Relaxed structures from a DFT study of these cases:
- MoCl5 adsorbed on a full inhibitor layer of butanal (bound by butanal → C4H7O* + ½ H2; 5.9 per nm²) on bare Mo(110)
- the reaction MoCl5 → MoCl4* + Cl* at a full inhibitor layer of butanal (bound by butanal → C4H7O* + ½ H2; 5.9 per nm²) on bare Mo(110)
- the reaction MoCl5 → MoCl5* (between the inhibitors) at a full inhibitor layer of butanal (bound by butanal → C4H7O* + ½ H2; 5.9 per nm²) on bare Mo(110)
- the reaction [C4H7O]* + MoCl5 → Cl* + [C4H7O]MoCl4* at a full inhibitor layer of butanal (bound by butanal → C4H7O* + ½ H2; 5.9 per nm²) on bare Mo(110)
- MoCl5 adsorbed on a full inhibitor layer of butanal (bound by butanal → C4H7O* + ½ H2; 5.9 per nm²), less one molecule per cell, on bare Mo(110)
- the reaction [C4H7O]* + MoCl5 → Cl* + [C4H7O]MoCl4* at a full inhibitor layer of butanal (bound by butanal → C4H7O* + ½ H2; 5.9 per nm²), less one molecule per cell, on bare Mo(110)
- the reaction MoCl5 → MoCl5* (between the inhibitors) at a full inhibitor layer of butanal (bound by butanal → C4H7O* + ½ H2; 5.9 per nm²), less one molecule per cell, on bare Mo(110)
- the reaction MoCl5 → MoCl4* + Cl* at a full inhibitor layer of butanal (bound by butanal → C4H7O* + ½ H2; 5.9 per nm²), less one molecule per cell, on bare Mo(110)

They can include metastable forms and reference structures, such as a clean host or a free molecule. Learned potentials proposed many of the starting structures, and made any amorphous part.

A slab (C36Cl5H63Mo89O9, net moment 1.8 μB), relaxed in r2SCAN+rVV10 with the first 44 atoms held:
202
Lattice="12.9631 0 0 -6.1003 11.8623 0 0 0 30" pbc="T T F"
Mo 6.482 0 6
Mo 9.15 0.539 6
Mo 11.819 1.078 6
Mo 1.525 1.618 6
Mo 4.194 2.157 6
Mo 6.863 2.696 6
Mo 9.532 3.235 6
Mo -0.762 3.774 6
Mo 1.906 4.314 6
Mo 4.575 4.853 6
Mo 7.244 5.392 6
Mo -3.05 5.931 6
Mo -0.381 6.47 6
Mo 2.288 7.01 6
Mo 4.957 7.549 6
Mo 7.625 8.088 6
Mo -2.669 8.627 6
Mo 0 9.166 6
Mo 2.669 9.706 6
Mo 5.338 10.245 6
Mo -4.957 10.784 6
Mo -2.288 11.323 6
Mo 0 0 8.223
Mo 2.669 0.539 8.223
Mo 5.338 1.078 8.223
Mo 8.007 1.618 8.223
Mo 10.676 2.157 8.223
Mo 0.381 2.696 8.223
Mo 3.05 3.235 8.223
Mo 5.719 3.774 8.223
Mo 8.388 4.314 8.223
Mo -1.906 4.853 8.223
Mo 0.763 5.392 8.223
Mo 3.431 5.931 8.223
Mo 6.1 6.47 8.223
Mo 8.769 7.01 8.223
Mo -1.525 7.549 8.223
Mo 1.144 8.088 8.223
Mo 3.813 8.627 8.223
Mo 6.482 9.166 8.223
Mo -3.813 9.706 8.223
Mo -1.144 10.245 8.223
Mo 1.525 10.784 8.223
Mo 4.194 11.323 8.223
Mo 1.516 1.587 10.423
Mo 4.178 2.165 10.431
Mo 9.548 3.235 10.382
Mo 2.285 7.028 10.43
Mo 7.626 8.092 10.445
Mo -0.001 9.185 10.408
Mo 5.32 10.24 10.442
Mo -4.958 10.764 10.408
Mo 6.469 0 10.464
Mo 9.126 0.522 10.493
Mo 11.819 1.068 10.451
Mo 6.863 2.686 10.501
Mo -0.75 3.77 10.47
Mo 1.898 4.3 10.455
Mo 4.597 4.855 10.494
Mo 7.252 5.401 10.489
Mo 9.911 5.919 10.467
Mo -0.377 6.461 10.498
Mo 4.963 7.549 10.485
Mo -2.666 8.611 10.48
Mo 2.673 9.723 10.464
Mo -2.297 11.33 10.452
Mo 10.638 2.193 12.519
Mo -0.043 0.09 12.575
Mo 2.667 0.528 12.554
Mo 7.95 1.75 12.616
Mo 2.968 3.135 12.559
Mo 8.46 4.266 12.637
Mo 3.41 5.895 12.581
Mo -1.449 7.597 12.592
Mo 1.158 8.012 12.63
Mo 6.511 9.142 12.6
Mo -3.814 9.688 12.634
Mo -1.163 10.173 12.621
Mo 5.264 1.06 12.712
Mo 0.395 2.687 12.723
Mo 5.581 3.8 12.706
Mo -1.953 4.764 12.704
Mo 0.813 5.41 12.688
Mo 6.295 6.554 12.714
Mo 8.76 7.004 12.728
Mo 3.803 8.581 12.665
Mo 1.529 10.714 12.674
Mo 4.238 11.37 12.743
O 7.047 0.471 14.017
O 3.886 4.308 14.022
O -2.421 6.427 14.091
O -0.206 4.31 14.235
O 3.803 7.173 14.228
O 10.482 0.974 14.27
O 6.261 5.126 14.261
O -4.037 8.515 14.334
O 2.994 10.59 14.269
C 11.673 0.31 14.517
C -0.102 1.176 14.547
C 2.583 7.778 14.524
H -0.484 10.453 14.465
C 7.572 4.8 14.605
C 1.4 6.937 14.61
C 7.743 9.135 14.642
C -1.119 11.42 14.614
C 7.8 3.364 14.698
H 1.728 5.887 14.732
C 5.887 0.646 14.76
H -0.51 2.18 14.75
H 6.816 2.879 14.755
C 6.554 8.339 14.787
H 6.803 7.285 14.969
H 1.646 0.09 15.154
H 8.007 5.473 15.344
H 2.681 8.56 15.272
H 4.608 9.166 15.286
H -5.104 10.01 15.28
H -2.944 10.556 15.333
H 5.499 11.415 15.293
C 3.948 4.281 15.408
C -2.656 6.213 15.436
H 3.706 2.247 15.454
C 0.264 4.18 15.532
H 0.029 8.331 15.481
C 0.983 0.857 15.563
H 5.97 1.288 15.634
H 9.744 3.182 15.618
H 1.349 4.246 15.597
C 2.956 10.897 15.598
H 8.778 1.748 15.702
H 1.596 1.757 15.656
H 10.15 5.165 15.662
H -0.413 6.663 15.688
C 0.435 7.339 15.709
C -2.14 11.196 15.707
C 8.72 2.835 15.785
H 4.107 5.256 15.845
C 5.52 8.856 15.786
H 3.507 0.287 15.985
H 0.999 10.289 15.994
H 3.874 11.306 15.992
C 3.843 3.135 16.069
H -2.527 8.184 16.093
H 5.919 9.763 16.251
C -2.691 7.152 16.375
C 1.918 10.694 16.407
H 4.923 6.895 16.484
H -1.523 3.773 16.571
C -0.447 3.908 16.625
H -0.997 9.638 16.724
C 0.486 0.429 16.943
C 5.172 7.872 16.896
C -1.534 10.56 16.955
H 7.063 11.238 16.976
C 1.049 7.327 17.106
H -0.392 1.01 17.236
C 8.231 3.209 17.184
H 1.878 8.031 17.194
H 8.21 4.29 17.336
H 7.216 2.837 17.355
H 1.425 6.332 17.355
C 3.93 2.959 17.542
H 4.31 8.228 17.465
H -0.84 11.236 17.454
H 7.82 6.57 17.558
H 5.999 7.746 17.593
H 1.252 0.566 17.708
H -2.318 10.307 17.669
H 4.697 2.204 17.755
C -3.012 6.857 17.801
H 8.288 8.252 17.84
H 9.771 0.476 17.947
H 3.007 2.493 17.914
H 1.251 4.079 17.897
H 0.305 7.604 17.858
C 1.932 11.029 17.864
H 8.871 2.773 17.954
C 0.204 3.771 17.97
H 5.185 4.657 18.047
H -2.842 5.798 18.014
H 1.211 11.834 18.05
C 8.5 7.217 18.118
H 3.455 4.978 18.201
H 0.227 2.72 18.271
C 4.227 4.217 18.342
H 4.03 10.647 18.311
H 1.526 10.183 18.433
C 3.283 11.438 18.432
H -2.349 7.43 18.458
H -0.514 5.627 18.866
C -0.502 4.557 19.072
H -1.537 4.224 19.183
H 8.288 7.11 19.183
H 4.27 3.976 19.404
H 3.193 11.651 19.497
Cl -4.115 10.428 19.606
Cl 5.465 0.846 19.924
H 0 4.397 20.027
Cl -1.097 9.526 20.414
Cl 2.379 1.617 20.592
Mo -2.412 11.491 20.707
Cl -2.505 11.326 22.92

A slab (C36Cl5H63Mo89O9, net moment 1.9 μB), relaxed in r2SCAN+rVV10 with the first 44 atoms held:
202
Lattice="12.9631 0 0 -6.1003 11.8623 0 0 0 30" pbc="T T F"
Mo 6.482 0 6
Mo 9.15 0.539 6
Mo 11.819 1.078 6
Mo 1.525 1.618 6
Mo 4.194 2.157 6
Mo 6.863 2.696 6
Mo 9.532 3.235 6
Mo -0.762 3.774 6
Mo 1.906 4.314 6
Mo 4.575 4.853 6
Mo 7.244 5.392 6
Mo -3.05 5.931 6
Mo -0.381 6.47 6
Mo 2.288 7.01 6
Mo 4.957 7.549 6
Mo 7.625 8.088 6
Mo -2.669 8.627 6
Mo 0 9.166 6
Mo 2.669 9.706 6
Mo 5.338 10.245 6
Mo -4.957 10.784 6
Mo -2.288 11.323 6
Mo 0 0 8.223
Mo 2.669 0.539 8.223
Mo 5.338 1.078 8.223
Mo 8.007 1.618 8.223
Mo 10.676 2.157 8.223
Mo 0.381 2.696 8.223
Mo 3.05 3.235 8.223
Mo 5.719 3.774 8.223
Mo 8.388 4.314 8.223
Mo -1.906 4.853 8.223
Mo 0.763 5.392 8.223
Mo 3.431 5.931 8.223
Mo 6.1 6.47 8.223
Mo 8.769 7.01 8.223
Mo -1.525 7.549 8.223
Mo 1.144 8.088 8.223
Mo 3.813 8.627 8.223
Mo 6.482 9.166 8.223
Mo -3.813 9.706 8.223
Mo -1.144 10.245 8.223
Mo 1.525 10.784 8.223
Mo 4.194 11.323 8.223
Mo 6.476 0 10.448
Mo 1.515 1.584 10.441
Mo 4.171 2.168 10.431
Mo 9.554 3.229 10.384
Mo 2.285 7.027 10.419
Mo 7.624 8.092 10.44
Mo 0.001 9.187 10.399
Mo 5.321 10.244 10.437
Mo -4.958 10.766 10.412
Mo -2.296 11.332 10.441
Mo 9.129 0.52 10.504
Mo 11.823 1.06 10.468
Mo 6.873 2.692 10.494
Mo -0.747 3.767 10.473
Mo 1.894 4.292 10.464
Mo 4.595 4.853 10.502
Mo 7.249 5.402 10.485
Mo 9.911 5.913 10.47
Mo -0.38 6.457 10.492
Mo 4.952 7.54 10.482
Mo -2.669 8.603 10.475
Mo 2.678 9.727 10.47
Mo 10.654 2.195 12.516
Mo -0.027 0.081 12.617
Mo 2.689 0.512 12.587
Mo 7.944 1.76 12.621
Mo 2.967 3.136 12.588
Mo 8.466 4.261 12.621
Mo 3.346 5.87 12.614
Mo -1.452 7.572 12.578
Mo 1.158 8.057 12.598
Mo 3.83 8.558 12.647
Mo 6.473 9.136 12.593
Mo -3.821 9.684 12.607
Mo -1.157 10.182 12.565
Mo 5.287 1.098 12.664
Mo 5.567 3.807 12.71
Mo -1.951 4.753 12.7
Mo 0.812 5.424 12.68
Mo 6.297 6.548 12.716
Mo 8.762 7.011 12.729
Mo 1.538 10.733 12.708
Mo 0.402 2.673 12.757
Mo 4.214 11.351 12.772
O 6.983 0.505 14.027
O 3.892 4.309 14.075
O -2.501 6.422 14.065
O -0.135 4.301 14.236
O 3.705 7.166 14.232
O 10.451 0.988 14.255
O 6.279 5.105 14.256
O -4.042 8.569 14.31
O 2.903 10.709 14.342
C 11.628 0.299 14.508
C 2.56 7.883 14.536
H -0.667 10.518 14.459
C -1.241 11.527 14.483
C -0.124 1.122 14.63
C 7.594 4.798 14.592
C 7.704 9.156 14.587
C 5.794 0.718 14.716
H -0.51 2.155 14.729
C 7.885 3.383 14.711
C 1.281 7.218 14.684
C 6.562 8.282 14.739
H -3.368 11.352 14.705
H 6.941 2.831 14.781
H 6.919 7.243 14.846
H 1.403 6.154 14.936
H 2.764 8.704 15.219
H 8.044 5.477 15.317
H 7.776 10.012 15.255
H 5.42 11.39 15.265
C 3.967 4.537 15.442
C -2.291 6.355 15.437
C -2.46 11.448 15.352
C 0.385 4.171 15.517
H 1.474 4.196 15.542
H -0.637 7.795 15.548
H 0.563 9.037 15.5
H 5.845 1.348 15.599
H 9.279 2.036 15.679
H 4.055 5.588 15.67
H -1.34 5.897 15.671
C 0.425 7.973 15.695
H -2.368 9.319 15.726
C 2.906 10.997 15.674
H -4.81 11.772 15.742
C 8.837 3.019 15.834
H 9.658 3.744 15.842
H 3.521 0.51 15.921
C 0.717 0.822 15.87
H 4.757 7.991 15.879
C 5.651 8.607 15.915
H 5.315 9.643 15.853
H 1.453 1.625 15.983
H 3.888 2.549 16.081
H 0.857 10.868 16.147
H 3.894 11.178 16.074
H 8.929 7.28 16.177
C -2.425 10.249 16.29
C 3.959 3.593 16.375
C -3.082 6.814 16.403
H -1.415 3.896 16.549
C 1.867 11.014 16.513
C -0.332 3.968 16.621
H -3.316 10.212 16.921
H -1.562 10.315 16.956
C -0.118 0.672 17.142
C 0.822 7.672 17.135
H 12.068 1.436 17.196
H 7.308 2.281 17.186
C 8.096 3.04 17.17
C 6.366 8.368 17.243
H 6.252 11.56 17.182
H 6.676 7.322 17.322
H 1.871 7.929 17.309
H 7.261 8.987 17.347
H 7.625 4.009 17.354
H 0.695 6.61 17.359
C 4.051 3.91 17.833
H 3.059 5.845 17.82
H 4.821 5.946 17.764
C -2.633 6.838 17.828
H 0.214 8.244 17.839
H -1.664 6.337 17.916
H 0.505 0.748 18.035
H 8.771 2.825 18.002
H 0.977 2.969 17.993
C 0.291 3.821 17.984
C 2.008 11.208 17.99
H 10.001 0.411 18.077
H -2.45 7.885 18.107
H 5.713 8.583 18.092
H 4.985 3.484 18.216
H 0.917 4.693 18.202
C 3.982 5.387 18.187
H 7.495 0.201 18.292
H 4.056 10.526 18.276
Cl 4.824 0.733 18.437
H 3.275 3.352 18.368
H 1.526 10.361 18.494
C 3.425 11.389 18.507
H 9.175 5.187 18.651
C 9.334 6.252 18.824
H 8.37 6.759 18.757
H -1.358 2.768 18.926
C -0.732 3.647 19.099
H -1.388 4.516 19.18
H 4.011 5.515 19.269
Cl -4.298 10.172 19.534
H 3.419 11.51 19.59
H -3.263 6.384 19.843
Cl -1.06 9.622 19.792
Mo -2.518 11.504 20.033
Cl 2.129 1.534 20.114
H -0.231 3.507 20.055
Cl -1.953 11.746 22.183

A slab (C36Cl5H63Mo89O9, net moment 3 μB), relaxed in r2SCAN+rVV10 with the first 44 atoms held:
202
Lattice="12.9631 0 0 -6.1003 11.8623 0 0 0 30" pbc="T T F"
Mo 6.482 0 6
Mo 9.15 0.539 6
Mo 11.819 1.078 6
Mo 1.525 1.618 6
Mo 4.194 2.157 6
Mo 6.863 2.696 6
Mo 9.532 3.235 6
Mo -0.762 3.774 6
Mo 1.906 4.314 6
Mo 4.575 4.853 6
Mo 7.244 5.392 6
Mo -3.05 5.931 6
Mo -0.381 6.47 6
Mo 2.288 7.01 6
Mo 4.957 7.549 6
Mo 7.625 8.088 6
Mo -2.669 8.627 6
Mo 0 9.166 6
Mo 2.669 9.706 6
Mo 5.338 10.245 6
Mo -4.957 10.784 6
Mo -2.288 11.323 6
Mo 0 0 8.223
Mo 2.669 0.539 8.223
Mo 5.338 1.078 8.223
Mo 8.007 1.618 8.223
Mo 10.676 2.157 8.223
Mo 0.381 2.696 8.223
Mo 3.05 3.235 8.223
Mo 5.719 3.774 8.223
Mo 8.388 4.314 8.223
Mo -1.906 4.853 8.223
Mo 0.763 5.392 8.223
Mo 3.431 5.931 8.223
Mo 6.1 6.47 8.223
Mo 8.769 7.01 8.223
Mo -1.525 7.549 8.223
Mo 1.144 8.088 8.223
Mo 3.813 8.627 8.223
Mo 6.482 9.166 8.223
Mo -3.813 9.706 8.223
Mo -1.144 10.245 8.223
Mo 1.525 10.784 8.223
Mo 4.194 11.323 8.223
Mo 1.512 1.591 10.419
Mo 9.54 3.221 10.37
Mo 2.283 7.021 10.436
Mo 7.634 8.092 10.445
Mo -0.003 9.196 10.41
Mo 5.321 10.245 10.424
Mo -4.951 10.771 10.404
Mo -2.286 11.327 10.435
Mo 6.478 0.004 10.51
Mo 9.11 0.519 10.528
Mo 11.823 1.057 10.456
Mo 4.189 2.168 10.461
Mo 6.859 2.68 10.51
Mo -0.732 3.775 10.459
Mo 1.902 4.3 10.477
Mo 4.6 4.857 10.49
Mo 7.23 5.424 10.453
Mo -3.041 5.913 10.461
Mo -0.37 6.461 10.487
Mo 4.941 7.56 10.45
Mo -2.67 8.608 10.483
Mo 2.657 9.738 10.489
Mo 10.65 2.235 12.44
Mo 2.671 0.454 12.52
Mo 8.422 4.241 12.533
Mo 12.899 0.088 12.625
Mo 2.976 3.187 12.59
Mo -1.923 4.784 12.643
Mo 3.408 5.852 12.615
Mo -1.44 7.577 12.568
Mo 1.179 8.012 12.611
Mo 3.885 8.556 12.615
Mo 6.496 9.154 12.561
Mo -3.775 9.699 12.618
Mo -1.114 10.152 12.61
Mo 5.306 1.092 12.686
Mo 7.868 1.767 12.749
Mo 0.409 2.68 12.736
Mo 5.623 3.895 12.701
Mo 0.814 5.405 12.725
Mo 6.23 6.573 12.665
Mo 1.511 10.712 12.738
Mo 4.217 11.311 12.749
Mo 8.813 6.891 12.761
O 10.365 1.083 14.142
O 3.957 4.288 14.134
O -2.448 6.423 14.058
O 3.783 7.23 14.201
O -4.036 8.511 14.245
O -0.083 4.242 14.295
O 6.381 5.186 14.267
O 6.633 1.133 14.44
O 2.879 10.756 14.381
C 11.507 0.346 14.475
C 7.772 5.121 14.457
C 2.574 7.861 14.487
C 7.734 9.151 14.525
C -0.214 1.137 14.596
Cl 3.619 1.069 14.683
H -0.562 2.172 14.729
C 8.245 3.756 14.73
H 1.795 5.972 14.666
C 1.41 7.018 14.672
C 6.559 8.324 14.693
H 6.843 7.278 14.837
Cl -0.303 10.249 14.959
H 7.407 3.187 15.109
H 8.162 5.907 15.117
H 10.307 4.11 15.175
H 2.696 8.707 15.154
H -5.104 9.994 15.196
H 5.201 11.519 15.289
H 5.562 2.575 15.447
C -2.195 6.383 15.427
C 3.808 4.216 15.509
H -4.727 11.802 15.472
H 8.644 0.542 15.579
C 6.223 1.716 15.587
H 9.758 2.52 15.576
C 9.461 3.569 15.607
C 0.419 4.134 15.575
H -1.38 5.712 15.644
C 2.839 11.365 15.606
H 1.453 4.455 15.673
C 0.702 0.75 15.75
H 3.387 3.272 15.842
H -0.267 7.87 15.791
H 4.748 8.196 15.848
H 5.435 9.795 15.776
H 1.358 1.598 15.95
C 5.689 8.739 15.862
H 4.549 6.107 16.031
C 0.617 7.263 15.959
H -3.628 7.725 16.183
H 0.259 6.291 16.288
C 4.109 5.18 16.379
C -2.809 7.055 16.392
H -1.255 3.298 16.514
C -0.244 3.667 16.631
Mo -1.446 11.748 16.704
H 3.495 9.744 16.758
Cl -3.189 10.184 16.8
C 3.193 10.784 16.754
C 6.608 1.452 16.868
C -0.018 0.362 17.037
H 1.501 8.948 17.016
H 6.387 11.238 16.958
H 7.324 0.673 17.081
C 9.252 3.995 17.063
H 8.526 4.806 17.142
C 1.419 7.867 17.11
H 2.426 7.444 17.171
C 6.415 8.478 17.181
H 12.15 1.069 17.289
H 6.697 7.423 17.26
H 7.327 9.072 17.262
H 10.178 4.356 17.507
H 8.903 3.161 17.671
H 6.932 3.376 17.672
C 3.798 5.032 17.837
C -2.271 7.051 17.789
H 0.697 0.32 17.86
C 6.333 2.498 17.924
H 5.298 2.822 17.852
H -1.575 6.216 17.922
H -1.677 7.968 17.901
H 9.474 0.683 17.955
H 1.018 2.675 18.036
C 0.385 3.568 17.991
H 5.782 8.719 18.037
Cl 3.367 1.312 18.091
H 3.581 3.985 18.062
H 1.063 4.413 18.14
H 2.872 5.58 18.052
H 0.908 7.675 18.056
C 3.171 11.475 18.087
Cl -0.339 10.61 18.437
H 5.86 5.152 18.535
H 2.163 11.397 18.513
H 4.961 6.661 18.671
C 4.881 5.578 18.763
H -3.986 7.928 18.763
H 5.18 10.954 18.768
H 9.001 6.161 18.852
C -3.339 7.057 18.878
H -1.322 2.676 18.995
C -0.626 3.508 19.131
C 4.144 10.876 19.097
H -1.215 4.424 19.206
H 3.916 9.819 19.26
C 6.637 2.071 19.351
H 7.68 1.765 19.464
H 6.007 1.237 19.655
H 4.646 5.347 19.803
H -2.878 7.119 19.865
H 6.458 2.904 20.034
H -0.118 3.36 20.084
H 4.056 11.382 20.059

A slab (C36Cl5H63Mo89O9, net moment 0.9 μB), relaxed in r2SCAN+rVV10 with the first 44 atoms held:
202
Lattice="12.9631 0 0 -6.1003 11.8623 0 0 0 30" pbc="T T F"
Mo 6.482 0 6
Mo 9.15 0.539 6
Mo 11.819 1.078 6
Mo 1.525 1.618 6
Mo 4.194 2.157 6
Mo 6.863 2.696 6
Mo 9.532 3.235 6
Mo -0.762 3.774 6
Mo 1.906 4.314 6
Mo 4.575 4.853 6
Mo 7.244 5.392 6
Mo -3.05 5.931 6
Mo -0.381 6.47 6
Mo 2.288 7.01 6
Mo 4.957 7.549 6
Mo 7.625 8.088 6
Mo -2.669 8.627 6
Mo 0 9.166 6
Mo 2.669 9.706 6
Mo 5.338 10.245 6
Mo -4.957 10.784 6
Mo -2.288 11.323 6
Mo 0 0 8.223
Mo 2.669 0.539 8.223
Mo 5.338 1.078 8.223
Mo 8.007 1.618 8.223
Mo 10.676 2.157 8.223
Mo 0.381 2.696 8.223
Mo 3.05 3.235 8.223
Mo 5.719 3.774 8.223
Mo 8.388 4.314 8.223
Mo -1.906 4.853 8.223
Mo 0.763 5.392 8.223
Mo 3.431 5.931 8.223
Mo 6.1 6.47 8.223
Mo 8.769 7.01 8.223
Mo -1.525 7.549 8.223
Mo 1.144 8.088 8.223
Mo 3.813 8.627 8.223
Mo 6.482 9.166 8.223
Mo -3.813 9.706 8.223
Mo -1.144 10.245 8.223
Mo 1.525 10.784 8.223
Mo 4.194 11.323 8.223
Mo 11.833 1.056 10.446
Mo 1.517 1.598 10.419
Mo 9.54 3.217 10.375
Mo 2.286 7.013 10.443
Mo 7.627 8.09 10.446
Mo -0.005 9.201 10.426
Mo 5.32 10.24 10.431
Mo -4.951 10.767 10.399
Mo -2.289 11.332 10.419
Mo 6.482 0.017 10.495
Mo 9.128 0.535 10.496
Mo 4.186 2.173 10.457
Mo 6.857 2.675 10.518
Mo -0.735 3.773 10.456
Mo 1.9 4.299 10.473
Mo 4.595 4.853 10.493
Mo 7.23 5.414 10.458
Mo -3.041 5.915 10.462
Mo -0.357 6.464 10.515
Mo 4.941 7.56 10.459
Mo -2.68 8.598 10.468
Mo 2.645 9.732 10.509
Mo 10.657 2.218 12.441
Mo 2.666 0.457 12.491
Mo 8.438 4.237 12.53
Mo -1.155 10.147 12.535
Mo -0.041 0.081 12.619
Mo 2.996 3.166 12.639
Mo 3.419 5.869 12.587
Mo -1.495 7.54 12.56
Mo 3.861 8.573 12.641
Mo 6.512 9.149 12.571
Mo -3.766 9.692 12.62
Mo 5.333 1.089 12.715
Mo 0.41 2.665 12.714
Mo 5.612 3.886 12.701
Mo -1.913 4.75 12.674
Mo 0.808 5.405 12.718
Mo 6.236 6.567 12.681
Mo 8.793 6.894 12.745
Mo 1.588 10.77 12.664
Mo 4.241 11.336 12.724
Mo 7.849 1.729 12.775
Mo 1.146 7.973 12.773
O -2.477 6.4 14.087
O 10.383 1.082 14.155
O 3.941 4.323 14.16
O 3.867 7.177 14.196
O -4.01 8.498 14.246
O -0.154 4.246 14.271
O 6.354 5.157 14.269
O 3.032 10.657 14.353
C 11.524 0.327 14.459
O 6.524 0.947 14.485
C 7.731 5.035 14.463
C 2.647 7.761 14.531
C 7.764 9.152 14.519
Cl 0.28 9.743 14.485
C -0.191 1.104 14.598
Cl 3.528 1.293 14.617
H -0.533 2.141 14.725
C 8.182 3.652 14.697
H 1.884 5.851 14.745
C 6.598 8.304 14.693
C 1.504 6.888 14.758
H 6.918 7.268 14.848
H 7.337 3.062 15.038
H 8.145 5.794 15.139
H 2.766 8.603 15.202
H -5.073 9.987 15.203
H 10.179 4.144 15.251
H 5.218 11.484 15.257
C -2.21 6.408 15.446
C 0.343 4.087 15.541
C 3.839 4.252 15.53
H 8.739 0.414 15.567
H 5.684 2.493 15.604
H 9.747 2.502 15.614
C 9.364 3.523 15.632
H 1.41 4.28 15.618
C 2.938 11.235 15.586
H -4.74 11.783 15.584
C 6.108 1.486 15.68
H -1.385 5.754 15.681
C 0.664 0.731 15.806
H 5.448 9.75 15.777
H 3.372 3.336 15.877
H -0.206 7.695 15.867
H 4.822 8.129 15.89
C 5.744 8.706 15.875
H 1.297 1.589 16.028
C 0.706 7.133 16.048
Cl -2.409 10.318 16.024
H 4.704 6.086 16.081
H -3.65 7.752 16.204
C 4.228 5.173 16.414
H 0.383 6.156 16.398
C -2.819 7.093 16.41
H -1.4 3.474 16.529
C -0.351 3.72 16.618
H 3.538 9.587 16.727
C 3.233 10.624 16.737
Mo 4.669 0.311 16.925
C 6.634 1.108 16.945
C -0.153 0.377 17.047
H 6.237 11.262 16.954
H 7.428 0.398 17.081
C 9.026 3.924 17.066
H 8.369 4.796 17.094
H 1.5 8.887 17.071
H 12.012 1.105 17.221
C 1.461 7.805 17.194
C 6.507 8.491 17.181
H 7.393 9.128 17.237
H 2.485 7.432 17.287
H 6.844 7.453 17.26
H 8.527 3.105 17.58
H 9.919 4.177 17.639
H 6.407 3.096 17.66
C -2.269 7.099 17.802
H 0.485 0.342 17.931
C 3.976 4.979 17.879
H -1.557 6.276 17.923
H -1.69 8.026 17.923
H 9.405 0.482 18.007
C 6.287 2.078 18.048
H 0.886 2.702 18.028
C 0.286 3.614 17.975
Cl 2.946 1.264 18.127
H 3.749 3.927 18.076
H 0.995 4.438 18.113
H 0.941 7.612 18.136
H 5.886 8.71 18.052
C 3.15 11.264 18.094
H 5.192 2.049 18.247
H 3.072 5.532 18.166
H 6.075 5.027 18.482
H 2.14 11.124 18.502
H 5.223 6.548 18.705
Cl -0.623 10.788 18.652
C 5.117 5.465 18.77
H -3.999 7.923 18.807
H 5.168 10.834 18.808
H 9.025 6.159 18.85
C -3.331 7.065 18.898
H -1.421 2.763 19.008
C -0.719 3.594 19.121
C 4.131 10.678 19.105
H -1.301 4.516 19.173
H 3.966 9.603 19.216
H 8.074 1.973 19.272
C 6.991 1.894 19.382
H 6.764 0.92 19.811
H 4.928 5.211 19.815
H -2.867 7.112 19.884
H 6.668 2.666 20.082
H -0.208 3.467 20.077
H 3.987 11.136 20.085
